Relaxed structures: Fm-3m SrCl2(110) on P63/mmc InSe(0001)

4 cells of SrCl2(110) on 10 of InSe(0001), with [001] along [1-100]; the film is strained by +2.2% and +0.1% in the plane and −1.4% along its normal. The learned potential PET-MAD placed the film on the substrate, for up to three pairs of terminations. DFT then relaxed up to 6 Å on each side of the interface, with the rest of the substrate held and the rest of the film rigid, and the same atoms of each slab alone.

The strained slab of Fm-3m SrCl2(110) alone (64 Cl and 32 Sr atoms), relaxed in r2SCAN+rVV10:
96
Lattice="0 6.9726 0 -20.1282 0 0 0 0 30.24" pbc="T T F"
Cl -15.594 0.635 6.563
Cl -10.565 0.637 6.566
Cl -5.536 0.639 6.564
Cl -0.501 0.639 6.568
Cl -15.596 3.987 6.569
Cl -10.566 3.981 6.571
Cl -5.532 3.985 6.571
Cl -0.498 3.973 6.574
Sr -18.113 2.313 6.869
Sr -13.084 2.31 6.868
Sr -8.052 2.311 6.869
Sr -3.023 2.312 6.868
Sr -15.595 5.798 8.939
Sr -10.563 5.798 8.94
Sr -5.531 5.799 8.941
Sr -0.499 5.8 8.939
Cl -18.111 0.522 9.091
Cl -13.079 0.52 9.092
Cl -8.047 0.521 9.093
Cl -3.016 0.523 9.092
Cl -18.112 4.104 9.096
Cl -13.079 4.102 9.095
Cl -8.046 4.103 9.095
Cl -3.014 4.102 9.095
Cl -15.595 0.583 11.477
Cl -10.563 0.583 11.477
Cl -5.531 0.583 11.477
Cl -0.499 0.583 11.477
Sr -18.111 2.308 11.477
Sr -13.079 2.308 11.477
Sr -8.047 2.308 11.477
Sr -3.015 2.308 11.477
Cl -15.595 4.034 11.477
Cl -10.563 4.034 11.477
Cl -5.531 4.034 11.477
Cl -0.499 4.034 11.477
Cl -18.111 0.548 13.905
Cl -13.079 0.548 13.905
Cl -8.047 0.548 13.905
Cl -3.015 0.548 13.905
Cl -18.111 4.069 13.905
Cl -13.079 4.069 13.905
Cl -8.047 4.069 13.905
Cl -3.015 4.069 13.905
Sr -15.595 5.795 13.905
Sr -10.563 5.795 13.905
Sr -5.531 5.795 13.905
Sr -0.499 5.795 13.905
Cl -15.595 0.583 16.333
Cl -10.563 0.583 16.333
Cl -5.531 0.583 16.333
Cl -0.499 0.583 16.333
Sr -18.111 2.308 16.333
Sr -13.079 2.308 16.333
Sr -8.047 2.308 16.333
Sr -3.015 2.308 16.333
Cl -15.595 4.034 16.333
Cl -10.563 4.034 16.333
Cl -5.531 4.034 16.333
Cl -0.499 4.034 16.333
Cl -18.111 0.548 18.761
Cl -13.079 0.548 18.761
Cl -8.047 0.548 18.761
Cl -3.015 0.548 18.761
Cl -18.111 4.069 18.761
Cl -13.079 4.069 18.761
Cl -8.047 4.069 18.761
Cl -3.015 4.069 18.761
Sr -15.595 5.795 18.761
Sr -10.563 5.795 18.761
Sr -5.531 5.795 18.761
Sr -0.499 5.795 18.761
Cl -15.599 0.612 21.143
Cl -10.567 0.612 21.143
Cl -5.535 0.612 21.143
Cl -0.502 0.612 21.143
Cl -15.599 4.01 21.146
Cl -10.567 4.01 21.146
Cl -5.535 4.01 21.146
Cl -0.503 4.01 21.146
Sr -18.114 2.311 21.298
Sr -13.082 2.311 21.298
Sr -8.05 2.311 21.298
Sr -3.018 2.311 21.298
Sr -15.597 5.797 23.37
Sr -10.565 5.797 23.37
Sr -5.533 5.797 23.37
Sr -0.501 5.797 23.37
Cl -18.11 0.494 23.671
Cl -13.078 0.494 23.671
Cl -8.046 0.494 23.671
Cl -3.014 0.494 23.671
Cl -18.11 4.125 23.678
Cl -13.078 4.125 23.678
Cl -8.046 4.125 23.678
Cl -3.014 4.125 23.678
